Relaxed structures from a DFT study of Re on Zr's site in free-standing monolayer ZrNCl (β)

They can include metastable forms and reference structures, such as a clean host or a free molecule. Learned potentials proposed many of the starting structures, and made any amorphous part.

A slab (Cl54N54ReZr53, net moment 3 μB), relaxed in HSE06:
162
Lattice="16.2183 9.3637 0 -16.2183 9.3637 0 0 0 22" pbc="T T F"
Cl -3.625 2.093 7.837
Cl -0.002 2.082 7.839
Cl 14.414 8.325 7.84
Cl -9.003 5.198 7.869
Cl -5.404 5.214 7.866
Cl -1.798 5.22 7.864
Cl 1.804 5.187 7.882
Cl 5.398 5.191 7.888
Cl -14.426 8.329 7.853
Cl -10.812 8.324 7.879
Cl -7.206 8.334 7.88
Cl -3.601 8.341 7.879
Cl 0.003 8.33 7.883
Cl 3.596 8.315 7.887
Cl 7.194 8.312 7.879
Cl 10.799 8.311 7.864
Cl -12.613 11.435 7.874
Cl -9.014 11.444 7.889
Cl 1.8 11.449 7.889
Cl 5.398 11.437 7.88
Cl 9.002 11.437 7.865
Cl -5.402 11.455 7.887
Cl -1.796 11.458 7.889
Cl -7.212 14.56 7.883
Cl -3.589 14.572 7.883
Cl 0.009 14.57 7.875
Cl 3.604 14.566 7.879
Zr -1.85 1.068 9.596
Zr -14.41 10.394 9.642
Zr 0.013 16.647 9.644
Zr 3.599 4.149 9.69
Zr -7.208 4.162 9.668
Zr -3.611 4.178 9.66
Zr 0 4.161 9.663
Zr -12.6 7.275 9.673
Zr -9.001 7.281 9.677
Zr -5.403 7.294 9.676
Zr -1.799 7.293 9.677
Zr 1.801 7.282 9.685
Zr 5.398 7.275 9.687
Zr 9.004 7.275 9.677
Zr 12.615 7.283 9.664
Zr -10.819 10.394 9.694
Zr -7.211 10.408 9.688
Zr -3.601 10.415 9.687
Zr 0.003 10.413 9.689
Zr 3.599 10.405 9.688
Zr 7.2 10.396 9.676
Zr 10.795 10.403 9.66
Zr -9.016 13.519 9.689
Zr -5.406 13.527 9.685
Zr -1.793 13.537 9.691
Zr 1.808 13.537 9.695
Zr 5.412 13.519 9.677
N -0.04 0.024 10.067
N -5.407 3.122 10.104
N -1.805 3.138 10.084
N 1.796 3.078 10.125
N -10.795 6.233 10.117
N -7.197 6.243 10.118
N -0.001 6.239 10.121
N 3.597 6.228 10.133
N 7.202 6.235 10.13
N 10.815 6.245 10.121
N -3.6 6.254 10.116
N -12.63 9.355 10.126
N -9.014 9.364 10.131
N -5.404 9.375 10.13
N -1.799 9.373 10.13
N 1.799 9.363 10.134
N 5.398 9.357 10.13
N 9.002 9.355 10.116
N 12.598 9.359 10.084
N -10.821 12.476 10.134
N -7.209 12.488 10.134
N -3.595 12.498 10.133
N 0.004 12.498 10.135
N 3.603 12.489 10.131
N 7.214 12.476 10.118
N -1.767 15.633 10.126
N 1.802 15.624 10.127
N -1.798 1.038 11.758
N 3.579 4.14 11.834
N -7.202 4.158 11.818
N -3.603 4.17 11.809
N -0.002 4.152 11.811
N 7.197 4.154 11.837
N -12.578 7.262 11.813
N -8.994 7.279 11.824
N -5.4 7.289 11.826
N -1.797 7.288 11.827
N 1.798 7.282 11.834
N 5.396 7.273 11.836
N 9.009 7.276 11.827
N 12.622 7.29 11.812
N -14.506 10.309 11.814
N -10.835 10.387 11.84
N -7.212 10.405 11.837
N -3.6 10.418 11.836
N 0.002 10.418 11.837
N 3.602 10.407 11.837
N 7.205 10.396 11.826
N 10.805 10.4 11.809
N -5.407 13.529 11.834
N 5.418 13.514 11.824
N -1.795 13.558 11.834
N 1.806 13.553 11.84
N 0.039 16.771 11.815
Re -0.088 0.051 12.075
Zr -1.805 3.115 12.243
Zr 12.617 9.37 12.243
Zr -5.401 3.118 12.254
Zr 1.767 3.078 12.262
Zr -10.791 6.231 12.275
Zr -7.198 6.24 12.27
Zr -3.6 6.247 12.268
Zr -0.001 6.239 12.272
Zr 3.592 6.226 12.281
Zr 7.202 6.236 12.28
Zr 10.815 6.246 12.272
Zr -12.649 9.322 12.291
Zr -9.018 9.358 12.282
Zr -5.404 9.371 12.28
Zr -1.799 9.373 12.28
Zr 1.8 9.368 12.284
Zr 5.401 9.359 12.28
Zr 9.008 9.359 12.268
Zr -10.829 12.468 12.282
Zr -7.213 12.485 12.284
Zr -3.596 12.504 12.282
Zr 0.006 12.508 12.283
Zr 3.605 12.495 12.282
Zr 7.216 12.478 12.27
Zr -1.782 15.658 12.262
Zr 1.821 15.657 12.291
Cl -0.025 1.988 14
Cl -3.587 2.072 14.044
Cl 14.485 8.392 13.998
Cl 3.555 2.053 14.054
Cl -8.991 5.191 14.072
Cl -5.395 5.195 14.065
Cl -1.798 5.184 14.06
Cl 1.778 5.175 14.07
Cl 5.389 5.187 14.079
Cl 9.009 5.204 14.078
Cl -10.775 8.306 14.072
Cl -7.198 8.32 14.075
Cl -3.598 8.326 14.076
Cl -0.003 8.324 14.078
Cl 3.597 8.317 14.08
Cl 7.209 8.317 14.076
Cl 10.83 8.33 14.06
Cl -9.022 11.439 14.082
Cl 5.414 11.438 14.075
Cl 9.022 11.439 14.065
Cl -5.404 11.454 14.081
Cl -1.798 11.467 14.079
Cl 1.801 11.457 14.082
Cl 3.638 14.542 14.072
Cl -3.593 14.6 14.071
Cl 0 14.622 14.055
Cl -14.214 8.207 14.163

A slab (Cl54N54ReZr53, net moment 1 μB), relaxed in HSE06:
162
Lattice="16.2183 9.3637 0 -16.2183 9.3637 0 0 0 22" pbc="T T F"
Cl -3.609 2.085 7.895
Cl 0.003 2.069 7.896
Cl 3.603 2.081 7.904
Cl -9.011 5.203 7.907
Cl -5.408 5.206 7.905
Cl -1.801 5.204 7.901
Cl 1.802 5.201 7.904
Cl 5.407 5.203 7.909
Cl 9.011 5.203 7.911
Cl -14.426 8.333 7.896
Cl -10.814 8.325 7.903
Cl -7.21 8.325 7.909
Cl -3.606 8.324 7.908
Cl 0 8.323 7.907
Cl 3.604 8.322 7.909
Cl 7.207 8.322 7.91
Cl 10.811 8.321 7.903
Cl 14.428 8.33 7.893
Cl -9.01 11.446 7.909
Cl -5.409 11.445 7.91
Cl -1.805 11.442 7.906
Cl 1.804 11.441 7.905
Cl 5.405 11.443 7.908
Cl 9.006 11.444 7.906
Cl -3.607 14.566 7.903
Cl 0 14.561 7.896
Cl 3.605 14.566 7.901
Zr -1.795 1.038 9.687
Zr 1.791 1.035 9.697
Zr -7.21 4.163 9.706
Zr -3.605 4.162 9.702
Zr 0 4.163 9.697
Zr 3.604 4.16 9.707
Zr 7.208 4.162 9.711
Zr -12.614 7.283 9.697
Zr -9.011 7.284 9.708
Zr -5.407 7.283 9.709
Zr -1.803 7.283 9.707
Zr 1.802 7.282 9.709
Zr 5.405 7.282 9.711
Zr 9.01 7.283 9.71
Zr 12.613 7.283 9.698
Zr -10.815 10.405 9.707
Zr -7.21 10.404 9.711
Zr -3.606 10.404 9.709
Zr -0.001 10.403 9.707
Zr 3.603 10.404 9.709
Zr 7.207 10.403 9.709
Zr 10.811 10.405 9.702
Zr -5.406 13.526 9.71
Zr -1.802 13.524 9.702
Zr 1.801 13.526 9.702
Zr 5.405 13.526 9.707
Zr 0.001 16.655 9.687
N -5.407 3.123 10.147
N -1.798 3.117 10.14
N 1.798 3.113 10.147
N -12.624 9.365 10.147
N 12.618 9.365 10.141
N 0.001 12.484 10.147
N -1.8 15.609 10.141
N 1.8 15.612 10.14
N 5.406 3.122 10.152
N -10.815 6.244 10.151
N -7.209 6.244 10.154
N -3.604 6.24 10.152
N 0 6.24 10.151
N 3.603 6.24 10.155
N 7.209 6.244 10.158
N 10.816 6.245 10.155
N -9.014 9.365 10.154
N -5.408 9.364 10.157
N -1.803 9.363 10.154
N 1.802 9.363 10.155
N 5.405 9.363 10.157
N 9.01 9.363 10.153
N 16.214 9.362 10.17
N -7.208 12.486 10.158
N -3.605 12.486 10.153
N 3.602 12.487 10.152
N 7.206 12.485 10.154
N 1.756 1.015 11.847
N -3.596 4.153 11.849
N 10.816 10.405 11.849
N 14.469 10.36 11.829
N -1.8 13.529 11.849
N 1.798 13.538 11.849
N 3.598 16.644 11.849
N -0.014 16.714 11.83
N -7.207 4.161 11.856
N -0.006 4.159 11.85
N 3.596 4.154 11.854
N 7.206 4.161 11.861
N -9.012 7.283 11.858
N -5.404 7.28 11.859
N -1.802 7.281 11.858
N 1.8 7.282 11.859
N 5.403 7.281 11.861
N 9.014 7.283 11.861
N 12.624 7.289 11.854
N -10.824 10.402 11.854
N -7.212 10.403 11.861
N -3.604 10.406 11.859
N -0.001 10.406 11.856
N 3.602 10.408 11.859
N 7.21 10.404 11.859
N -5.405 13.529 11.861
N 5.404 13.527 11.857
Re 0.003 0.001 12.28
Zr -5.401 3.119 12.297
Zr -1.787 3.093 12.274
Zr 1.783 3.102 12.283
Zr 5.399 3.118 12.303
Zr -10.816 6.243 12.304
Zr -7.208 6.242 12.305
Zr -3.601 6.234 12.302
Zr -0.002 6.239 12.305
Zr 3.599 6.235 12.305
Zr 7.207 6.242 12.307
Zr 10.816 6.245 12.306
Zr -12.643 9.357 12.282
Zr -9.02 9.364 12.305
Zr -5.407 9.363 12.307
Zr -1.803 9.364 12.304
Zr 1.801 9.365 12.305
Zr 5.405 9.364 12.307
Zr 9.016 9.366 12.303
Zr 12.636 9.363 12.278
Zr -7.209 12.485 12.307
Zr -3.6 12.49 12.303
Zr 0 12.492 12.297
Zr 3.598 12.493 12.302
Zr 7.208 12.485 12.304
Zr -1.793 15.625 12.278
Zr 1.785 15.634 12.274
Cl 0.002 1.975 14.024
Cl -14.5 8.374 14.026
Cl 14.558 8.404 14.006
Cl -3.582 2.068 14.078
Cl 3.582 2.069 14.086
Cl -9.01 5.201 14.104
Cl -5.4 5.195 14.102
Cl -1.794 5.184 14.098
Cl 1.789 5.191 14.102
Cl 5.399 5.197 14.105
Cl 9.011 5.203 14.107
Cl -10.828 8.318 14.102
Cl -7.211 8.321 14.105
Cl -3.602 8.321 14.104
Cl -0.002 8.324 14.104
Cl 3.601 8.323 14.105
Cl 7.21 8.323 14.105
Cl 10.836 8.326 14.101
Cl -9.019 11.442 14.105
Cl -5.406 11.447 14.105
Cl 5.405 11.448 14.104
Cl 9.018 11.443 14.102
Cl -1.801 11.452 14.102
Cl 1.799 11.454 14.102
Cl -3.591 14.585 14.102
Cl -0.001 14.591 14.078
Cl 3.593 14.582 14.097

A slab (Cl54N54ReZr53, charge -1), relaxed in r2SCAN+rVV10:
162
Lattice="16.2167 9.3627 0 -16.2167 9.3627 0 0 0 22" pbc="T T F"
Cl -3.604 2.081 7.878
Cl -0.001 2.083 7.876
Cl 3.603 2.08 7.878
Cl -9.003 5.198 7.88
Cl -5.405 5.205 7.88
Cl -1.805 5.215 7.874
Cl 1.803 5.214 7.874
Cl 5.405 5.205 7.88
Cl 9.002 5.198 7.881
Cl -14.413 8.321 7.876
Cl -10.8 8.318 7.875
Cl -7.204 8.321 7.882
Cl -3.605 8.327 7.882
Cl -0.001 8.331 7.881
Cl 3.604 8.327 7.882
Cl 7.203 8.321 7.882
Cl 10.799 8.318 7.874
Cl 14.412 8.321 7.876
Cl -9.007 11.441 7.88
Cl -5.409 11.441 7.882
Cl -1.805 11.443 7.88
Cl 1.805 11.443 7.88
Cl 5.409 11.441 7.882
Cl 9.006 11.441 7.88
Cl -3.614 14.556 7.874
Cl 0 14.565 7.878
Cl 3.613 14.556 7.874
Zr -1.801 1.04 9.691
Zr 1.8 1.04 9.692
Zr -7.205 4.16 9.695
Zr -3.6 4.162 9.692
Zr -0.001 4.17 9.685
Zr 3.599 4.162 9.693
Zr 7.204 4.16 9.695
Zr -12.606 7.278 9.685
Zr -9.006 7.28 9.695
Zr -5.404 7.282 9.696
Zr -1.802 7.287 9.695
Zr 1.801 7.287 9.695
Zr 5.403 7.282 9.696
Zr 9.006 7.28 9.695
Zr 12.605 7.278 9.685
Zr -10.813 10.4 9.693
Zr -7.209 10.402 9.696
Zr -3.605 10.406 9.696
Zr 0 10.407 9.695
Zr 3.604 10.405 9.696
Zr 7.208 10.401 9.696
Zr 10.812 10.4 9.692
Zr -5.41 13.523 9.695
Zr -1.805 13.527 9.693
Zr 1.804 13.527 9.693
Zr 5.409 13.523 9.695
Zr 0 16.647 9.692
N -0.001 0.001 10.101
N -5.405 3.121 10.135
N -1.792 3.131 10.13
N 1.79 3.131 10.13
N 5.404 3.121 10.136
N -10.8 6.236 10.141
N -7.204 6.241 10.145
N -3.603 6.244 10.142
N 3.602 6.244 10.142
N 7.203 6.241 10.145
N 10.8 6.236 10.141
N -0.001 6.255 10.141
N -12.611 9.349 10.131
N 12.61 9.349 10.13
N -9.008 9.361 10.142
N -5.406 9.363 10.147
N -1.803 9.367 10.145
N 1.802 9.367 10.145
N 5.405 9.363 10.146
N 9.008 9.361 10.142
N -7.211 12.481 10.145
N -3.606 12.484 10.142
N 0 12.485 10.136
N 3.606 12.484 10.142
N 7.21 12.481 10.145
N -1.816 15.61 10.13
N 1.815 15.61 10.13
N -1.771 1.023 11.844
N 1.771 1.023 11.845
N 0 16.68 11.845
N -7.205 4.16 11.861
N -3.605 4.163 11.852
N -0.001 4.17 11.858
N 3.604 4.163 11.852
N 7.204 4.16 11.861
N -12.606 7.278 11.858
N -9.006 7.282 11.863
N -5.404 7.282 11.863
N -1.804 7.286 11.863
N 1.803 7.286 11.863
N 5.403 7.282 11.863
N 9.005 7.282 11.863
N 12.605 7.278 11.858
N -10.809 10.403 11.852
N -7.209 10.402 11.863
N -3.605 10.406 11.863
N 0 10.407 11.861
N 3.604 10.406 11.863
N 7.209 10.401 11.863
N 10.809 10.403 11.852
N -5.408 13.521 11.863
N -1.803 13.523 11.852
N 1.803 13.522 11.852
N 5.408 13.521 11.863
Re -0.001 0 12.217
Zr -5.395 3.115 12.303
Zr -1.787 3.1 12.279
Zr 1.786 3.1 12.279
Zr 5.395 3.115 12.304
Zr -10.812 6.243 12.312
Zr -7.205 6.24 12.313
Zr -3.6 6.235 12.311
Zr -0.001 6.241 12.312
Zr 3.599 6.235 12.311
Zr 7.205 6.24 12.313
Zr 10.812 6.243 12.312
Zr -12.639 9.36 12.279
Zr -9.018 9.362 12.311
Zr -5.406 9.363 12.314
Zr -1.802 9.366 12.313
Zr 1.801 9.366 12.313
Zr 5.405 9.363 12.314
Zr 9.017 9.362 12.31
Zr 12.639 9.36 12.279
Zr -7.211 12.483 12.313
Zr -3.601 12.491 12.311
Zr 0 12.496 12.304
Zr 3.6 12.491 12.311
Zr 7.21 12.483 12.313
Zr -1.792 15.629 12.279
Zr 1.791 15.628 12.279
Cl -0.001 1.948 14.012
Cl -14.531 8.389 14.013
Cl 14.53 8.39 14.012
Cl -3.59 2.073 14.097
Cl 3.59 2.073 14.098
Cl -9.006 5.2 14.125
Cl -5.401 5.198 14.124
Cl -1.795 5.193 14.122
Cl 1.794 5.192 14.122
Cl 5.401 5.198 14.124
Cl 9.005 5.2 14.125
Cl -10.823 8.321 14.122
Cl -7.207 8.321 14.126
Cl -3.603 8.324 14.126
Cl 0 8.327 14.125
Cl 3.602 8.324 14.126
Cl 7.206 8.321 14.126
Cl 10.823 8.321 14.122
Cl -9.015 11.442 14.124
Cl -5.408 11.444 14.126
Cl -1.801 11.449 14.124
Cl 1.801 11.449 14.124
Cl 5.407 11.444 14.126
Cl 9.015 11.441 14.124
Cl -3.6 14.576 14.122
Cl 0 14.58 14.098
Cl 3.599 14.575 14.122

A slab (Cl54N54ReZr53, charge -1, net moment 4 μB), relaxed in r2SCAN+rVV10:
162
Lattice="16.2167 9.3627 0 -16.2167 9.3627 0 0 0 22" pbc="T T F"
Cl -3.612 2.085 7.882
Cl 0 2.087 7.85
Cl 3.611 2.085 7.882
Cl -9 5.196 7.905
Cl -5.399 5.199 7.908
Cl -1.802 5.204 7.901
Cl 1.802 5.204 7.901
Cl 5.399 5.199 7.908
Cl 9.001 5.197 7.905
Cl -14.41 8.32 7.85
Cl -10.809 8.322 7.902
Cl -7.205 8.321 7.909
Cl -3.604 8.326 7.909
Cl 0 8.333 7.904
Cl 3.604 8.326 7.909
Cl 7.205 8.321 7.909
Cl 10.81 8.322 7.902
Cl 14.41 8.32 7.85
Cl -9.015 11.439 7.908
Cl -5.408 11.442 7.909
Cl 5.408 11.442 7.909
Cl 9.015 11.439 7.908
Cl -1.803 11.451 7.908
Cl 1.803 11.451 7.908
Cl -3.605 14.564 7.902
Cl 0 14.556 7.882
Cl 3.605 14.563 7.901
Zr -1.827 1.055 9.641
Zr 1.827 1.055 9.641
Zr 0 16.617 9.641
Zr -7.2 4.157 9.724
Zr -3.597 4.16 9.726
Zr 0 4.17 9.706
Zr 3.597 4.16 9.726
Zr 7.2 4.157 9.724
Zr -12.605 7.278 9.706
Zr -9.002 7.278 9.721
Zr -5.401 7.281 9.726
Zr -1.801 7.291 9.721
Zr 1.801 7.291 9.721
Zr 5.401 7.281 9.726
Zr 9.002 7.278 9.721
Zr 12.606 7.278 9.706
Zr -10.815 10.398 9.726
Zr -7.211 10.4 9.726
Zr -3.605 10.408 9.726
Zr 0 10.412 9.724
Zr 3.605 10.408 9.726
Zr 7.211 10.4 9.726
Zr 10.816 10.398 9.726
Zr -5.413 13.52 9.721
Zr -1.804 13.53 9.726
Zr 1.804 13.53 9.726
Zr 5.413 13.52 9.721
N 0 0.001 10.055
N -1.792 3.104 10.148
N 1.792 3.104 10.148
N -12.633 9.363 10.148
N 12.633 9.363 10.148
N -1.792 15.622 10.148
N 1.792 15.622 10.148
N -5.397 3.116 10.166
N 5.397 3.116 10.166
N -10.802 6.237 10.159
N -7.199 6.238 10.169
N -3.598 6.239 10.169
N 3.598 6.239 10.169
N 7.2 6.237 10.169
N 10.802 6.237 10.159
N 0 6.252 10.159
N -9.015 9.36 10.169
N -5.405 9.363 10.173
N -1.802 9.372 10.169
N 1.802 9.372 10.169
N 5.406 9.363 10.173
N 9.015 9.359 10.169
N -7.215 12.479 10.169
N -3.604 12.49 10.169
N 0 12.493 10.166
N 3.604 12.49 10.169
N 7.215 12.479 10.169
N -1.701 0.982 11.844
N 1.701 0.982 11.844
N 0 16.762 11.843
N -7.193 4.153 11.888
N -3.581 4.152 11.885
N 0 4.175 11.865
N 3.581 4.152 11.885
N 7.193 4.153 11.888
N -12.601 7.275 11.865
N -9 7.276 11.885
N -5.398 7.28 11.891
N -1.801 7.293 11.885
N 1.801 7.293 11.885
N 5.399 7.279 11.891
N 9.001 7.276 11.885
N 12.601 7.276 11.865
N -10.831 10.388 11.885
N -7.213 10.399 11.891
N -3.605 10.411 11.891
N 0 10.42 11.887
N 3.605 10.411 11.891
N 7.213 10.398 11.891
N 10.831 10.388 11.885
N -5.415 13.52 11.885
N -1.805 13.549 11.885
N 1.805 13.549 11.885
N 5.415 13.52 11.885
Re 0 0 12.045
Zr -5.384 3.109 12.33
Zr -1.767 3.098 12.322
Zr 1.767 3.097 12.322
Zr 5.384 3.109 12.33
Zr -10.804 6.238 12.328
Zr -7.199 6.235 12.336
Zr -3.592 6.236 12.335
Zr 3.592 6.235 12.335
Zr 7.199 6.235 12.336
Zr 10.804 6.238 12.328
Zr 0 6.25 12.327
Zr -12.651 9.344 12.322
Zr 12.651 9.345 12.322
Zr -9.021 9.356 12.335
Zr -5.405 9.363 12.339
Zr -1.8 9.374 12.336
Zr 1.801 9.374 12.336
Zr 5.406 9.363 12.339
Zr 9.021 9.356 12.335
Zr -7.217 12.48 12.336
Zr -3.604 12.497 12.335
Zr 0 12.509 12.33
Zr 3.604 12.497 12.335
Zr 7.218 12.48 12.336
Zr -1.799 15.647 12.322
Zr 1.799 15.647 12.322
Cl -3.556 2.054 14.118
Cl 0 2.129 14.139
Cl 3.557 2.053 14.118
Cl -9 5.196 14.148
Cl -5.388 5.189 14.147
Cl -1.792 5.201 14.136
Cl 1.792 5.201 14.136
Cl 5.389 5.189 14.147
Cl 9 5.196 14.148
Cl -14.374 8.298 14.14
Cl -10.816 8.315 14.136
Cl -7.207 8.317 14.15
Cl -3.599 8.326 14.15
Cl 0 8.334 14.148
Cl 3.599 8.326 14.15
Cl 7.207 8.317 14.15
Cl 10.817 8.315 14.136
Cl 14.375 8.299 14.139
Cl -9.029 11.435 14.147
Cl -5.411 11.446 14.15
Cl 5.411 11.446 14.15
Cl 9.029 11.435 14.147
Cl -1.799 11.465 14.147
Cl 1.8 11.465 14.147
Cl -3.608 14.573 14.136
Cl 0 14.619 14.118
Cl 3.608 14.573 14.136

A slab (Cl54N54ReZr53, charge -1, net moment 2 μB), relaxed in r2SCAN+rVV10:
162
Lattice="16.2167 9.3627 0 -16.2167 9.3627 0 0 0 22" pbc="T T F"
Cl 0.001 2.082 7.85
Cl -14.41 8.32 7.85
Cl 14.415 8.322 7.849
Cl -3.614 2.087 7.874
Cl -9.007 5.201 7.901
Cl -5.401 5.202 7.906
Cl -1.799 5.205 7.9
Cl 1.804 5.196 7.898
Cl 5.398 5.196 7.909
Cl 9.002 5.197 7.905
Cl -10.816 8.325 7.903
Cl -7.208 8.324 7.909
Cl -3.604 8.329 7.904
Cl 0.001 8.331 7.905
Cl 3.601 8.322 7.909
Cl 7.202 8.32 7.904
Cl 10.81 8.319 7.899
Cl -12.61 11.443 7.883
Cl -9.015 11.44 7.905
Cl -5.407 11.446 7.909
Cl 5.404 11.443 7.909
Cl 9.011 11.44 7.906
Cl -1.801 11.453 7.909
Cl 1.802 11.45 7.905
Cl -3.599 14.566 7.898
Cl 0.003 14.562 7.882
Cl 3.6 14.568 7.903
Zr -1.833 1.059 9.636
Zr -14.401 10.405 9.642
Zr 0.005 16.632 9.642
Zr -7.206 4.161 9.722
Zr -3.599 4.158 9.721
Zr 0.007 4.172 9.704
Zr 3.595 4.16 9.725
Zr -12.613 7.283 9.707
Zr -9.005 7.277 9.721
Zr -5.399 7.284 9.724
Zr -1.805 7.293 9.719
Zr 1.801 7.285 9.721
Zr 5.403 7.282 9.725
Zr 8.999 7.281 9.719
Zr -10.812 10.4 9.725
Zr -7.213 10.404 9.726
Zr -3.605 10.405 9.725
Zr 0.003 10.412 9.723
Zr 3.601 10.408 9.725
Zr 7.209 10.397 9.724
Zr 10.817 10.402 9.721
Zr -9.016 13.517 9.723
Zr -5.408 13.524 9.721
Zr -1.805 13.532 9.724
Zr 1.804 13.526 9.725
Zr 5.413 13.523 9.721
Zr -3.609 16.634 9.704
N -0.015 0.008 10.068
N -1.779 3.115 10.137
N 12.631 9.346 10.137
N -5.407 3.122 10.159
N 1.794 3.082 10.154
N 5.391 3.119 10.166
N -10.817 6.245 10.159
N -7.198 6.245 10.166
N -3.598 6.234 10.164
N 3.604 6.238 10.167
N 7.199 6.231 10.168
N 10.797 6.244 10.159
N -0.009 6.252 10.159
N -12.628 9.373 10.156
N -9.014 9.356 10.168
N -5.411 9.368 10.171
N -1.796 9.376 10.167
N 1.801 9.362 10.168
N 5.398 9.365 10.171
N 9.019 9.363 10.164
N -7.208 12.486 10.168
N -3.6 12.486 10.167
N -0.006 12.497 10.165
N 3.607 12.492 10.168
N 7.211 12.474 10.166
N -1.772 15.632 10.152
N 1.788 15.613 10.155
N -1.678 0.969 11.834
N 1.685 0.987 11.85
N -0.013 16.774 11.849
N 3.591 4.145 11.884
N -7.189 4.15 11.884
N -3.581 4.166 11.879
N -0.009 4.16 11.866
N 7.195 4.161 11.888
N -12.597 7.273 11.87
N -9.002 7.286 11.885
N -5.407 7.28 11.888
N -1.793 7.287 11.884
N 1.799 7.297 11.885
N 5.392 7.274 11.89
N 9.01 7.272 11.885
N 12.611 7.291 11.866
N -10.843 10.385 11.885
N -7.209 10.395 11.891
N -3.602 10.419 11.89
N -0.006 10.415 11.888
N 3.61 10.408 11.89
N 7.21 10.406 11.888
N 10.819 10.382 11.879
N -5.42 13.52 11.885
N -1.795 13.542 11.884
N 5.405 13.517 11.885
N 1.803 13.562 11.884
Re -16.211 9.359 12.082
Zr -5.381 3.107 12.319
Zr -1.783 3.091 12.308
Zr 1.765 3.111 12.319
Zr -10.798 6.235 12.328
Zr -7.202 6.234 12.332
Zr -3.595 6.242 12.329
Zr 0.002 6.246 12.325
Zr 3.589 6.233 12.332
Zr 7.2 6.24 12.334
Zr 10.809 6.239 12.325
Zr -12.65 9.338 12.32
Zr -9.02 9.362 12.333
Zr -5.402 9.363 12.336
Zr -1.804 9.37 12.334
Zr 1.8 9.375 12.334
Zr 5.407 9.36 12.336
Zr 9.013 9.355 12.329
Zr 12.648 9.362 12.308
Zr -10.825 12.472 12.329
Zr -7.218 12.479 12.334
Zr -3.604 12.501 12.332
Zr 0.004 12.503 12.329
Zr 3.6 12.494 12.333
Zr 7.217 12.484 12.332
Zr -1.81 15.641 12.318
Zr 1.804 15.649 12.32
Cl -3.553 2.052 14.115
Cl -0.001 2.079 14.108
Cl 3.55 2.051 14.11
Cl -9 5.197 14.149
Cl -5.388 5.188 14.141
Cl -1.791 5.189 14.129
Cl 1.789 5.193 14.139
Cl 5.388 5.188 14.146
Cl 9.004 5.199 14.145
Cl -14.385 8.306 14.141
Cl -10.819 8.315 14.137
Cl -7.208 8.318 14.147
Cl 0 8.329 14.146
Cl 3.598 8.324 14.148
Cl 10.829 8.32 14.129
Cl 14.419 8.326 14.106
Cl -5.409 11.448 14.148
Cl 5.409 11.446 14.147
Cl 9.03 11.436 14.141
Cl -1.798 11.466 14.145
Cl 1.799 11.466 14.15
Cl -3.602 14.581 14.139
Cl -0.001 14.626 14.11
Cl 3.606 14.575 14.136
Cl -3.599 8.326 14.15
Cl 7.207 8.317 14.151
Cl -9.03 11.435 14.15
